Relaxed structures from a DFT study of a recoiling Si atom in SiGe (F-43m); bonded to 4 Ge, 144-atom cell at 0 K, 38° from pointing at a bonded neighbour, on a line that passes 0.2 Å from the Si atom 3.9 Å ahead

They can include metastable forms, forms that only their symmetry keeps from distorting, and reference structures, such as a clean host or a free molecule. Many lattices were held, and may come from another functional. Learned potentials proposed many of the starting structures, and made any amorphous part.

A supercell after a recoil (72 Ge and 72 Si atoms), relaxed in r2SCAN:
144
Lattice="11.1062 -8.3296 -8.3296 11.1062 -8.3296 8.3296 -11.1062 -8.3296 8.3296" pbc="T T T"
Ge 9.736 -9.679 -6.904
Si 11.184 -11.036 -5.543
Si 8.366 -8.263 -5.538
Ge 9.78 -12.406 -4.161
Ge 15.278 -12.445 -4.199
Ge 6.978 -9.654 -4.157
Ge 12.554 -9.641 -4.158
Si 5.652 -13.816 -2.821
Si 11.165 -13.819 -2.786
Si 16.691 -13.815 -2.798
Si 8.376 -11.043 -2.774
Si 13.947 -11.033 -2.782
Si 5.571 -8.27 -2.776
Ge 4.256 -15.194 -1.406
Ge 9.773 -15.204 -1.394
Ge 15.346 -15.225 -1.393
Ge 6.985 -12.422 -1.387
Ge 12.561 -12.436 -1.401
Ge 9.778 -9.659 -1.398
Ge 4.169 -9.63 -1.379
Ge 7.003 -6.908 -1.406
Ge 4.237 -4.255 -1.276
Si 2.729 -8.211 -0.051
Si 5.579 -16.621 -0.001
Si 11.161 -16.602 -0.014
Si 16.746 -16.616 -0.013
Si 2.851 -13.813 -0.011
Si 8.364 -13.831 -0.012
Si 13.954 -13.823 -0.018
Si 11.163 -11.056 -0.018
Si 0.067 -11.037 -0.009
Si 5.582 -11.028 -0.012
Si 8.391 -8.279 -0.006
Si -0.05 -16.511 0.097
Si 5.663 -5.602 0.096
Si 2.661 -2.839 0.106
Si -0.977 -6.721 1.321
Ge 1.058 -4.336 1.306
Ge 4.161 -18.026 1.37
Ge 9.776 -17.987 1.383
Ge 15.359 -18.001 1.373
Ge 1.464 -15.183 1.403
Ge 6.982 -15.225 1.384
Ge 12.568 -15.221 1.364
Ge 18.088 -15.212 1.4
Ge -1.328 -12.428 1.375
Ge 4.236 -12.432 1.396
Ge 9.755 -12.429 1.366
Ge 15.35 -12.428 1.366
Ge 1.448 -9.648 1.393
Ge 6.976 -9.646 1.375
Ge 12.54 -9.647 1.364
Ge 4.136 -6.908 1.411
Si 16.761 -19.395 2.748
Si 11.11 -13.877 2.73
Si 13.91 -11.075 2.737
Si -2.551 -5.509 2.674
Si 2.727 -5.461 2.726
Si 5.58 -19.384 2.771
Si 11.167 -19.38 2.762
Si 2.838 -16.596 2.784
Si 8.379 -16.606 2.767
Si 13.95 -16.618 2.753
Si 0.057 -13.803 2.782
Si 5.636 -13.815 2.787
Si 16.686 -13.826 2.788
Si -2.711 -11.04 2.777
Si 2.837 -11.043 2.772
Si 8.37 -11.035 2.754
Si 5.583 -8.268 2.775
Si 0.052 -8.247 2.768
Ge 15.352 -20.756 4.147
Ge 12.562 -17.999 4.135
Si 12.455 -12.498 4.095
Ge 9.759 -9.617 4.106
Ge -4.012 -6.84 4.11
Ge 9.776 -20.756 4.162
Ge 6.989 -17.993 4.151
Ge -1.329 -15.21 4.16
Ge 4.247 -15.207 4.164
Ge 9.76 -15.24 4.179
Ge 15.271 -15.206 4.18
Ge -4.105 -12.454 4.151
Ge 1.456 -12.424 4.168
Ge 7.048 -12.438 4.183
Ge -1.322 -9.655 4.16
Ge 4.228 -9.671 4.173
Ge 1.454 -6.895 4.174
Ge 6.982 -6.874 4.155
Si 13.948 -19.374 5.533
Si 11.21 -16.604 5.532
Si 2.848 -13.821 5.549
Si 11.058 -11.066 5.507
Si 0.061 -11.04 5.549
Si 5.639 -11.048 5.55
Si -2.713 -8.269 5.539
Si 8.378 -8.265 5.538
Si 11.165 -22.14 5.554
Si 8.38 -19.373 5.55
Si 0.06 -16.59 5.555
Si 5.652 -16.576 5.559
Si 13.762 -13.929 5.617
Si -2.717 -13.825 5.555
Si 8.502 -13.756 5.6
Si -5.478 -11.072 5.566
Ge 13.889 -11.088 5.605
Si 2.844 -8.274 5.557
Ge 9.74 -23.508 6.928
Ge 6.978 -20.756 6.926
Ge 12.564 -20.757 6.936
Ge 4.243 -17.969 6.926
Ge 9.81 -17.991 6.896
Ge 1.45 -15.203 6.936
Ge 7.063 -15.16 6.919
Ge -1.331 -12.427 6.933
Ge 4.24 -12.428 6.933
Ge 1.452 -9.659 6.937
Ge 7.048 -9.685 6.945
Ge -4.11 -9.647 6.947
Ge 12.406 -9.572 7.016
Ge 12.187 -15.104 7.146
Ge 10.079 -12.592 7.092
Si 8.356 -22.134 8.335
Si 5.638 -19.334 8.323
Si 2.849 -16.593 8.317
Si 0.062 -13.811 8.315
Si 5.653 -13.802 8.31
Si 8.498 -11.105 8.26
Si -2.72 -11.048 8.324
Si 2.844 -11.046 8.32
Ge 8.574 -16.46 8.36
Ge 7.08 -17.952 9.688
Ge -1.338 -15.19 9.692
Ge 4.238 -15.182 9.683
Ge -4.103 -12.428 9.732
Ge 1.451 -12.433 9.706
Ge 7.084 -12.442 9.688
Si 5.71 -16.518 11.023
Si 0.053 -16.575 11.07
Si -2.714 -13.822 11.112
Si 2.851 -13.812 11.094
Ge 4.3 -17.914 12.399
Ge 1.432 -15.191 12.467
Si 2.825 -16.553 13.879
